Relaxed crystal structures

Cs2SF6 (Fm-3m), relaxed in r2SCAN:
{"group": "Fm-3m", "cell": {"a": 9.004}, "sites": [["Cs", "8c", 0.25, 0.25, 0.25], ["S", "4a", 0, 0, 0], ["F", "24e", 0.207, 0, 0]]}

Cs2HfF6 (P-3m1), relaxed in r2SCAN:
{"group": "P-3m1", "cell": {"a": 6.383, "c": 4.982}, "sites": [["Cs", "2d", "1/3", "2/3", 0.697], ["Hf", "1a", 0, 0, 0], ["F", "6i", 0.1514, -0.1514, 0.2222]]}

Cs2PbF6 (P-3m1), relaxed in r2SCAN:
{"group": "P-3m1", "cell": {"a": 6.429, "c": 4.999}, "sites": [["Cs", "2d", "1/3", "2/3", 0.7038], ["Pb", "1a", 0, 0, 0], ["F", "6i", 0.157, -0.157, 0.2257]]}

Pb2ZnF6 (Cmce), relaxed in r2SCAN:
{"group": "Cmce", "cell": {"a": 16.06, "b": 5.533, "c": 5.533}, "sites": [["Pb", "8d", 0.3453, 0, 0], ["Zn", "4a", 0, 0, 0], ["F", "8d", 0.1242, 0, 0], ["F", "8f", 0, 0.3162, 0.1838], ["F", "8e", 0.25, 0.2485, 0.25]]}

Pb2YbF6 (P-62m), relaxed in r2SCAN:
{"group": "P-62m", "cell": {"a": 6.54, "c": 3.501}, "sites": [["Pb", "2d", "1/3", "2/3", 0.5], ["Yb", "1a", 0, 0, 0], ["F", "3f", 0.6242, 0, 0], ["F", "3g", 0.2412, 0, 0.5]]}

Pb2HgF6 (P-62m), relaxed in r2SCAN:
{"group": "P-62m", "cell": {"a": 6.451, "c": 3.601}, "sites": [["Pb", "2d", "1/3", "2/3", 0.5], ["Hg", "1a", 0, 0, 0], ["F", "3f", 0.5901, 0, 0], ["F", "3g", 0.2436, 0, 0.5]]}

Pb2CdF6 (P-62m), relaxed in r2SCAN:
{"group": "P-62m", "cell": {"a": 6.414, "c": 3.545}, "sites": [["Pb", "2d", "1/3", "2/3", 0.5], ["Cd", "1a", 0, 0, 0], ["F", "3f", 0.5994, 0, 0], ["F", "3g", 0.2404, 0, 0.5]]}

Pb2HgF6 (P21/c), relaxed in PBEsol:
{"group": "P2_1/c", "cell": {"a": 9.275, "b": 5.818, "c": 5.831, "beta": 110.44}, "sites": [["Pb", "4e", 0.3276, -0.0071, 0.6534], ["Hg", "2a", 0, 0, 0], ["F", "4e", 0.1604, 0.7268, 0.3331], ["F", "4e", 0.1606, 0.2167, 0.2746], ["F", "4e", 0.4984, 0.75, 0.4956]]}

Pb2ZnF6 (P21/c), relaxed in r2SCAN:
{"group": "P2_1/c", "cell": {"a": 8.548, "b": 5.633, "c": 5.525, "beta": 109.51}, "sites": [["Pb", "4e", 0.3107, 0.0091, 0.6472], ["Zn", "2a", 0, 0, 0], ["F", "4e", 0.036, 0.6958, 0.2137], ["F", "4e", 0.2437, 0.0568, 0.1362], ["F", "4e", 0.4919, 0.7469, 0.4954]]}

Pb2HgF6 (P31c), relaxed in PBEsol:
{"group": "P31c", "cell": {"a": 6.343, "c": 7.743}, "sites": [["Pb", "2a", 0, 0, 0], ["Pb", "2b", "1/3", "2/3", 0.2698], ["Hg", "2b", "1/3", "2/3", 0.7203], ["F", "6c", 0.6155, 0.0396, -0.0079], ["F", "6c", 0.28, 0.0313, 0.2537]]}

Pb2ZnF6 (P31c), relaxed in PBEsol:
{"group": "P31c", "cell": {"a": 5.97, "c": 8.239}, "sites": [["Pb", "2a", 0, 0, 0], ["Pb", "2b", "1/3", "2/3", 0.2695], ["Zn", "2b", "1/3", "2/3", 0.6679], ["F", "6c", 0.6085, 0.0452, 0.0042], ["F", "6c", 0.3153, 0.0739, 0.2578]]}

Pb2CdF6 (P31c), relaxed in r2SCAN:
{"group": "P31c", "cell": {"a": 6.299, "c": 7.835}, "sites": [["Pb", "2a", 0, 0, 0], ["Pb", "2b", "1/3", "2/3", 0.2671], ["Cd", "2b", "1/3", "2/3", 0.7046], ["F", "6c", 0.6164, 0.0476, -0.0039], ["F", "6c", 0.2881, 0.04, 0.2598]]}

Pb2CdF6 (P-62m), relaxed in HSE06:
{"group": "P-62m", "cell": {"a": 6.455, "c": 3.562}, "sites": [["Pb", "2d", "1/3", "2/3", 0.5], ["Cd", "1a", 0, 0, 0], ["F", "3f", 0.5955, 0, 0], ["F", "3g", 0.2402, 0, 0.5]]}

Pb2CdF6 (Immm), relaxed in r2SCAN:
{"group": "Immm", "cell": {"a": 4.09, "b": 12.115, "c": 5.734}, "sites": [["Cd", "2a", 0, 0, 0], ["Pb", "4g", 0, 0.3379, 0], ["F", "4j", 0.5, 0, 0.2329], ["F", "8l", 0, 0.1539, 0.2401]]}

Pb2CdF6 (P-3m1), relaxed in r2SCAN:
{"group": "P-3m1", "cell": {"a": 4.083, "c": 9.888}, "sites": [["Cd", "1a", 0, 0, 0], ["Pb", "2d", "1/3", "2/3", 0.3204], ["F", "2c", 0, 0, 0.2264], ["F", "2d", "1/3", "2/3", 0.0682], ["F", "2d", "1/3", "2/3", 0.5895]]}
